Relaxed point defects in Sc2Te3 (Fddd)

Each is one defect in a periodic cell, named by the atoms that it adds and removes. Nearby atoms may have rearranged, and its site needn't be the most stable one. Unless it was free, the lattice is the bulk crystal's, which may come from another functional.

One interstitial Ni atom (NiSc24Te36, charge +1, atomic moments summing to 0.9 μB), loosely relaxed in HSE06:
61
Lattice="0 -11.6613 0 0 -5.8307 12.3406 -12.3824 -5.8307 0" pbc="T T T"
Ni -5.233 -2.932 0.943
Te -7.298 -13.055 1.049
Te -11.384 -7.285 1.048
Te -7.21 -7.254 1.034
Te -3.097 -7.316 1.039
Sc -11.354 -16.037 1.065
Te -11.346 -13.127 1.05
Te -3.093 -13.122 1.053
Sc -7.22 -10.146 1.054
Sc -2.963 -4.448 1.062
Te -9.255 -16.039 3.077
Sc -9.324 -13.136 3.118
Sc -1.022 -13.135 3.119
Te -9.305 -10.209 3.066
Te -5.132 -10.181 3.089
Te -1.059 -10.222 3.083
Sc -9.296 -7.294 3.093
Sc -5.158 -7.3 3.074
Sc -1.033 -7.314 3.108
Te -5.17 -4.356 3.107
Te -0.962 -4.389 3.112
Sc -5.168 -13.037 3.215
Te -11.34 -18.948 5.136
Sc -11.341 -16.039 5.094
Te -11.367 -13.13 5.146
Sc -7.235 -10.182 5.108
Te -7.234 -7.28 5.124
Te -3.097 -7.25 5.136
Sc -3.052 -4.34 5.132
Te -7.242 -13.094 5.17
Te -3.083 -13.098 5.184
Sc -9.281 -18.946 7.234
Te -9.279 -16.043 7.189
Te -5.142 -16.025 7.201
Te -9.309 -10.193 7.178
Te -5.178 -10.209 7.21
Te -1.013 -10.197 7.188
Sc -1.039 -7.29 7.239
Te -1.026 -4.377 7.216
Sc -5.166 -13.118 7.267
Te -11.4 -18.943 9.227
Sc -11.325 -16.03 9.22
Sc -3.092 -16.03 9.24
Te -11.315 -13.115 9.245
Sc -7.276 -10.203 9.2
Sc -3.053 -10.192 9.217
Te -7.204 -18.959 9.264
Sc -7.229 -16.041 9.256
Te -7.256 -13.126 9.273
Te -3.072 -13.116 9.274
Sc -11.349 -10.201 9.275
Te -3.123 -7.288 9.261
Sc -9.337 -18.954 11.232
Te -5.133 -10.274 11.223
Sc -1.01 -7.292 11.242
Te -5.172 -16.069 11.302
Te -9.28 -16.043 11.295
Te -1.027 -16.049 11.304
Sc -5.164 -13.181 11.281
Te -9.289 -10.193 11.304
Te -1.013 -10.201 11.276
